Relaxed surfaces of Rb2BrClF8 (Immm)

Miller indices refer to the conventional cell with roughly a = 5.5 Å, b = 6.7 Å, c = 11.9 Å. A slab's termination, or an adsorbate's site, needn't be the most stable one. Unless it was free, the lattice is the bulk crystal's, which may come from another functional.

A (100) slab (4 Br, 4 Cl, 32 F and 8 Rb atoms), relaxed in r2SCAN:
48
Lattice="6.5938 0 0 0 11.7073 0 0 0 23.8626" pbc="T T F"
F 1.382 5.854 7.802
F 5.212 5.854 7.802
F 3.297 3.944 7.91
Br 3.297 5.854 7.869
F 3.297 7.763 7.91
Cl 3.297 0 7.981
F 2.015 1.288 8.003
F 4.579 1.288 8.003
F 2.015 10.42 8.003
F 4.579 10.42 8.003
Rb 0 3.305 8.082
Rb 0 8.402 8.082
Rb 3.297 2.499 10.55
F 1.271 4.553 10.539
F 5.323 4.553 10.539
Cl 0 5.854 10.544
F 1.271 7.154 10.539
F 5.323 7.154 10.539
Rb 3.297 9.208 10.55
Br 0 0 10.677
F 1.899 0 10.679
F 4.695 0 10.679
F 0 1.925 10.678
F 0 9.782 10.678
F 3.297 3.928 13.184
F 1.398 5.854 13.183
Br 3.297 5.854 13.186
F 5.196 5.854 13.183
F 3.297 7.779 13.184
Cl 3.297 0 13.319
F 2.026 1.3 13.324
F 4.568 1.3 13.324
Rb 0 3.354 13.313
Rb 0 8.353 13.313
F 2.026 10.407 13.324
F 4.568 10.407 13.324
Rb 3.297 2.549 15.78
Rb 3.297 9.159 15.78
F 1.282 4.566 15.86
F 5.312 4.566 15.86
Cl 0 5.854 15.882
F 1.282 7.141 15.86
F 5.312 7.141 15.86
Br 0 0 15.993
F 0 1.909 15.953
F 0 9.798 15.953
F 1.915 0 16.06
F 4.678 0 16.06

A (112) slab (4 Br, 4 Cl, 32 F and 8 Rb atoms), relaxed in r2SCAN with the first 18 atoms held:
48
Lattice="7.2235 0 0 1.059 8.3986 0 0 0 28.8351" pbc="T T F"
Rb 4.826 2.747 12.488
F 7.407 4.012 12.629
Br 1.288 0.604 12.729
Cl 1.818 4.804 12.729
F 3.452 5.595 12.829
Rb 6.033 6.861 12.97
F 1.48 7.62 13.703
F 2.847 0.408 13.839
F 2.292 3.746 14.131
F 5.557 1.064 14.705
F 5.002 4.402 14.996
F 7.429 5.589 15.133
Rb 2.876 6.348 15.865
F 5.456 7.613 16.006
Cl 6.032 0.006 16.106
Br 6.561 4.206 16.106
F 0.443 0.798 16.206
Rb 3.023 2.063 16.347
F 3.244 2.267 8.018
F 5.085 6.703 8.097
F 2.553 5.614 8.409
F 5.463 1.819 9.213
Br 4.274 5.421 9.213
Rb 7.743 7.54 9.218
F 2.039 0.531 9.326
Cl 3.734 1.163 9.28
Rb 0.869 3.295 9.64
F 5.991 5.205 10.111
F 3.536 4.058 10.359
F 4.275 0.005 10.664
F 1.336 5.865 11.336
F 6.952 0.819 11.619
F 2.176 1.989 11.777
F 5.674 2.821 17.059
F 0.898 3.991 17.216
F 7.572 7.343 17.499
F 3.575 4.805 18.171
F 4.313 0.751 18.476
F 2.918 8.003 18.724
Rb 6.981 1.515 19.195
F 5.81 4.279 19.509
F 2.387 2.991 19.623
Cl 4.115 3.647 19.555
Rb 1.166 5.668 19.618
Br 4.634 7.788 19.622
F 6.356 7.594 20.426
F 3.824 6.506 20.738
F 4.606 2.543 20.817

A (101) slab (6 Br, 6 Cl, 48 F and 12 Rb atoms), relaxed in r2SCAN with the first 28 atoms held:
72
Lattice="7.2235 0 0 -1.2046 11.7339 0 0 0 30.4039" pbc="T T F"
Rb 3.769 5.477 12.785
Rb -0.445 11.344 12.785
F 2.739 2.3 13.026
F 5.748 8.167 13.026
Br 4.298 1.501 13.821
F 5.165 3.192 13.821
F 6.44 5.676 13.821
Br 0.084 7.368 13.821
F 0.951 9.059 13.821
F 2.226 11.543 13.821
F 5.857 0.701 14.615
F 1.643 6.568 14.615
Rb 0.612 3.391 14.857
Rb 3.622 9.258 14.857
F 1.343 0.739 15.701
F 3.193 4.345 15.701
F 4.353 6.606 15.701
F -1.021 10.212 15.701
Cl 4.827 4.935 16.238
Cl 0.613 10.802 16.238
F 5.302 3.263 16.776
F 6.462 5.524 16.776
F 1.088 9.13 16.776
F 2.248 11.391 16.776
Rb 6.033 0.611 17.619
Rb 1.819 6.478 17.619
F 0.788 3.301 17.861
F 3.798 9.168 17.861
F 0.564 7.594 8.152
Rb 1.776 10.318 8.206
F 4.505 1.09 8.276
F 6.895 2.364 8.682
Br 6.295 0.613 8.776
F 4.552 10.468 8.824
F 0.931 4.926 8.857
Br 1.965 6.472 8.91
F 3.132 8.033 8.892
F 0.863 0.088 9.298
F 3.373 5.483 9.723
Rb 2.486 2.6 9.993
Rb 5.633 8.098 10.05
F 0.932 9.303 10.852
F 2.179 11.518 10.882
F 5.101 3.299 10.964
F 6.186 5.567 11.026
Cl 6.729 3.897 11.384
Cl 2.608 9.833 11.402
F 0.065 2.181 11.77
F 1.19 4.508 11.86
F 3.044 8.147 11.913
F 4.243 10.377 11.923
F 1.505 0.794 18.645
Br 2.358 2.49 18.626
F 4.435 6.655 18.633
Br 5.363 8.321 18.596
F 3.178 4.216 18.67
F -0.948 9.979 18.667
F 3.95 1.705 19.332
F -0.32 7.426 19.319
Rb 5.773 4.263 19.751
Rb 2.117 10.532 19.957
F 6.194 1.142 20.565
F 2.091 7.842 21.146
F 0.79 5.565 21.231
F 4.863 10.346 21.208
Cl 0.118 0.009 21.329
Cl 2.557 6.018 21.376
F 1.288 1.284 21.464
F 4.327 6.421 21.541
F 2.97 4.348 21.581
Rb -0.697 8.005 22.025
F 0.166 10.57 22.069

A (110) slab (3 Br, 3 Cl, 24 F and 6 Rb atoms), relaxed in r2SCAN with the first 18 atoms held:
36
Lattice="7.2235 0 0 -2.2635 6.8597 0 0 0 30.2938" pbc="T T F"
F 2.534 0.222 12.882
Br 0.975 1.349 12.882
F -0.584 2.476 12.882
Cl 3.455 4.779 12.882
F 3.93 3.214 13.679
F 1.821 4.739 13.679
F 0.108 0.149 14.074
Rb 4.661 0.738 14.949
Rb -0.76 4.657 14.949
F 3.793 5.246 15.825
F 2.08 0.656 16.22
F -0.029 2.181 16.22
Cl 0.446 0.617 17.017
F 4.485 2.919 17.017
Br 2.926 4.046 17.017
F 1.367 5.174 17.017
F 6.035 0.577 17.814
F -1.343 5.912 17.814
F 3.146 2.239 8.215
F 1.14 3.689 8.215
Cl 1.548 2.141 8.928
F 2.077 0.517 9.735
F -0.16 2.135 9.735
Rb 4.533 1.876 10.796
Rb 0.361 4.893 10.796
F 1.875 2.593 11.759
F 5.076 4.801 12.054
F 2.969 6.325 12.054
F 2.085 2.884 18.273
Rb 3.332 0.397 19.164
Rb -0.667 3.288 19.164
F 1.026 1.419 20.576
F 5.583 1.015 20.673
F 3.753 5.19 20.651
F -0.785 5.62 20.673
Br 4.851 6.708 20.68
